Relaxed structures: Pmmn RuB2(110) on I4/mmm Ba2SnO4(001)

3 cells of RuB2(110) on 4 of Ba2SnO4(001), with [001] along [010]; the film is strained by +2.6% and +1.3% in the plane and −1.0% along its normal. The learned potential PET-MAD placed the film on the substrate, for up to three pairs of terminations. DFT then relaxed up to 6 Å on each side of the interface, with the rest of the substrate held and the rest of the film rigid, and the same atoms of each slab alone.

The interface (60 B, 24 Ba, 48 O, 30 Ru and 12 Sn atoms), relaxed in r2SCAN+rVV10:
174
Lattice="4.1438 0 0 0 16.5752 0 0 0 44.8" pbc="T T F"
O 4.139 0.004 7.133
O 4.139 4.147 7.133
O 4.139 8.291 7.133
O 4.139 12.435 7.133
Ba 2.072 2.072 7.23
Ba 2.072 6.216 7.23
Ba 2.072 10.36 7.23
Ba 2.072 14.504 7.23
O 2.069 0.001 9.175
Sn 4.14 0.001 9.172
O 4.142 2.074 9.175
O 2.069 4.144 9.175
Sn 4.14 4.145 9.172
O 4.142 6.217 9.175
O 2.069 8.288 9.175
Sn 4.14 8.289 9.172
O 4.142 10.361 9.175
O 2.069 12.432 9.175
Sn 4.14 12.432 9.172
O 4.142 14.505 9.175
Ba 2.067 2.071 11.117
Ba 2.067 6.215 11.117
Ba 2.067 10.359 11.117
Ba 2.067 14.503 11.117
O 4.143 0.005 11.241
O 4.143 4.149 11.241
O 4.143 8.293 11.241
O 4.143 12.436 11.241
O 2.072 2.072 13.737
O 2.072 6.216 13.737
O 2.072 10.36 13.737
O 2.072 14.503 13.737
Ba 0 0 13.862
Ba 0 4.144 13.862
Ba 0 8.288 13.862
Ba 0 12.431 13.862
O 2.072 0 15.808
O 0 2.072 15.808
Sn 2.072 2.072 15.808
O 2.072 4.144 15.808
O 0 6.216 15.808
Sn 2.072 6.216 15.808
O 2.072 8.288 15.808
O 0 10.36 15.808
Sn 2.072 10.36 15.808
O 2.072 12.431 15.808
O 0 14.503 15.808
Sn 2.072 14.503 15.808
Ba 0 0 17.755
Ba 0 4.144 17.755
Ba 0 8.288 17.755
Ba 0 12.431 17.755
O 2.072 2.072 17.879
O 2.072 6.216 17.879
O 2.072 10.36 17.879
O 2.072 14.503 17.879
O 0.01 4.137 20.33
O 0.021 8.472 20.386
O 0.014 12.454 20.372
O 0.003 16.395 20.404
Ba 2.078 2.091 20.516
Ba 2.085 6.199 20.506
Ba 2.087 10.319 20.514
Ba 2.078 14.554 20.521
O 0.007 2.059 22.337
O 0.017 6.234 22.317
Sn 0.009 4.145 22.401
O 2.083 4.147 22.369
Sn 0.023 8.282 22.442
O 2.095 8.341 22.385
Sn 0.016 12.438 22.372
O 2.075 16.523 22.409
Sn 0.003 0.017 22.461
O 0.023 10.467 22.629
O 2.088 12.438 22.72
O 0.017 14.403 22.681
O 0.019 4.16 24.399
O 0.028 8.272 24.433
O 4.138 0.022 24.453
Ba 2.024 2.158 24.546
Ba 2.088 6.152 24.481
Ba 2.121 10.173 24.556
Ba 2.106 14.733 24.578
O 4.037 12.247 25.599
B 4.073 12.284 26.937
B 4.034 1.219 27.443
B 1.082 4.003 27.48
B 4.034 6.752 27.504
B 1.087 9.536 27.572
B 1.04 15.026 27.567
Ru 1.888 0.347 27.887
Ru 3.217 3.169 27.861
Ru 1.914 5.899 27.904
Ru 3.205 8.708 27.894
Ru 1.956 11.421 27.893
Ru 3.146 14.228 27.908
B 1.073 2.361 28.022
B 4.029 5.136 28.14
B 1.075 7.891 28.092
B 4.029 10.717 28.137
B 1.02 13.365 28.111
B 3.997 16.208 28.123
B 4.032 2.754 29.747
B 1.031 11.056 29.726
B 4.046 13.787 29.732
B 1.038 5.521 29.774
B 4.043 8.289 29.768
B 1.037 16.57 29.766
Ru 1.9 1.981 30.25
Ru 3.184 10.283 30.245
Ru 1.895 13.031 30.24
Ru 3.174 4.748 30.262
Ru 1.904 7.519 30.252
Ru 3.175 15.793 30.26
B 4.046 1.19 30.669
B 1.028 3.942 30.672
B 4.052 6.718 30.678
B 1.032 9.493 30.676
B 4.046 12.247 30.674
B 1.025 14.997 30.674
B 1.042 1.554 32.172
B 4.041 4.316 32.171
B 1.042 7.079 32.172
B 4.041 9.841 32.171
B 1.042 12.604 32.172
B 4.041 15.367 32.171
Ru 3.189 0.764 32.632
Ru 1.895 3.525 32.63
Ru 3.189 6.289 32.632
Ru 1.895 9.05 32.63
Ru 3.189 11.814 32.632
Ru 1.895 14.575 32.63
B 4.041 2.737 33.091
B 1.042 5.497 33.089
B 4.041 8.262 33.091
B 1.042 11.022 33.089
B 4.041 13.787 33.091
B 1.042 16.547 33.089
B 4.048 0.32 34.572
B 1.038 3.082 34.572
B 4.048 5.845 34.572
B 1.038 8.607 34.572
B 4.048 11.37 34.572
B 1.038 14.132 34.572
Ru 3.19 2.292 35.001
Ru 1.897 5.055 34.998
Ru 3.19 7.818 35.001
Ru 1.897 10.581 34.998
Ru 3.19 13.343 35.001
Ru 1.897 16.106 34.998
B 1.046 1.515 35.491
B 4.041 4.278 35.494
B 1.046 7.04 35.491
B 4.041 9.803 35.494
B 1.046 12.565 35.491
B 4.041 15.328 35.494
B 4.017 1.882 37.141
B 1.077 4.644 37.148
B 4.017 7.407 37.141
B 1.077 10.169 37.148
B 4.017 12.932 37.141
B 1.077 15.695 37.148
Ru 1.901 1.102 37.371
Ru 3.191 3.866 37.376
Ru 1.901 6.627 37.371
Ru 3.191 9.391 37.376
Ru 1.901 12.152 37.371
Ru 3.191 14.916 37.376
B 4.008 0.249 37.721
B 1.077 3.01 37.726
B 4.008 5.774 37.721
B 1.077 8.536 37.726
B 4.008 11.299 37.721
B 1.077 14.061 37.726

The strained slab of Pmmn RuB2(110) alone (60 B and 30 Ru atoms), relaxed in r2SCAN+rVV10:
90
Lattice="4.1438 0 0 0 16.5752 0 0 0 24" pbc="T T F"
B 4.028 1.208 6.89
B 1.084 3.976 6.885
B 4.057 6.699 6.857
B 1.112 9.514 6.889
B 4.035 12.248 6.902
B 1.08 15.023 6.889
B 1.129 7.845 7.011
Ru 3.259 8.653 7.217
Ru 1.902 0.371 7.255
Ru 3.208 3.15 7.251
Ru 1.926 5.863 7.255
Ru 1.936 11.433 7.273
Ru 3.205 14.178 7.255
B 1.081 2.352 7.458
B 4.037 5.125 7.523
B 4.057 10.631 7.518
B 1.09 13.405 7.466
B 4.025 16.167 7.462
B 4.047 2.748 9.129
B 1.06 5.532 9.131
B 4.022 8.274 9.131
B 1.056 11.037 9.139
B 4.048 13.8 9.135
B 1.055 16.563 9.13
Ru 1.91 1.98 9.62
Ru 3.188 4.736 9.625
Ru 3.185 10.264 9.614
Ru 1.911 13.032 9.628
Ru 3.191 15.792 9.619
Ru 1.919 7.498 9.652
B 4.063 1.184 10.05
B 1.042 3.947 10.049
B 4.059 6.713 10.034
B 1.035 9.451 10.036
B 1.04 14.997 10.05
B 4.063 12.234 10.054
B 1.05 1.543 11.544
B 4.049 4.305 11.543
B 1.05 7.068 11.544
B 4.049 9.831 11.543
B 1.05 12.593 11.544
B 4.049 15.356 11.543
Ru 3.197 0.753 12.004
Ru 1.903 3.514 12.003
Ru 3.197 6.278 12.004
Ru 1.903 9.039 12.003
Ru 3.197 11.803 12.004
Ru 1.903 14.564 12.003
B 4.049 2.726 12.464
B 1.05 5.486 12.462
B 4.049 8.251 12.464
B 1.05 11.011 12.462
B 4.049 13.777 12.464
B 1.05 16.536 12.462
B 4.056 0.309 13.944
B 1.046 3.071 13.944
B 4.056 5.834 13.944
B 1.046 8.596 13.944
B 4.056 11.36 13.944
B 1.046 14.121 13.944
Ru 3.198 2.281 14.373
Ru 1.905 5.045 14.371
Ru 3.198 7.807 14.373
Ru 1.905 10.57 14.371
Ru 3.198 13.332 14.373
Ru 1.905 16.095 14.371
B 1.054 1.504 14.864
B 4.049 4.267 14.867
B 1.054 7.029 14.864
B 4.049 9.792 14.867
B 1.054 12.554 14.864
B 4.049 15.317 14.867
B 4.025 1.871 16.514
B 1.085 4.633 16.52
B 4.025 7.396 16.514
B 1.085 10.159 16.52
B 4.025 12.921 16.514
B 1.085 15.684 16.52
Ru 1.909 1.091 16.744
Ru 3.199 3.855 16.749
Ru 1.909 6.616 16.744
Ru 3.199 9.38 16.749
Ru 1.909 12.141 16.744
Ru 3.199 14.905 16.749
B 4.017 0.238 17.094
B 1.085 3 17.098
B 4.017 5.763 17.094
B 1.085 8.525 17.098
B 4.017 11.288 17.094
B 1.085 14.05 17.098
